Relaxed crystal structures

Ti3Al (P63/mmc), relaxed in PBEsol:
{"group": "P6_3/mmc", "cell": {"a": 5.687, "c": 4.608}, "sites": [["Ti", "6h", 0.8304, 0.6608, 0.25], ["Al", "2c", "1/3", "2/3", 0.25]]}

BaPb3 (P63/mmc), relaxed in r2SCAN:
{"group": "P6_3/mmc", "cell": {"a": 7.485, "c": 5.687}, "sites": [["Ba", "2c", "1/3", "2/3", 0.25], ["Pb", "6h", 0.8548, 0.7096, 0.25]]}
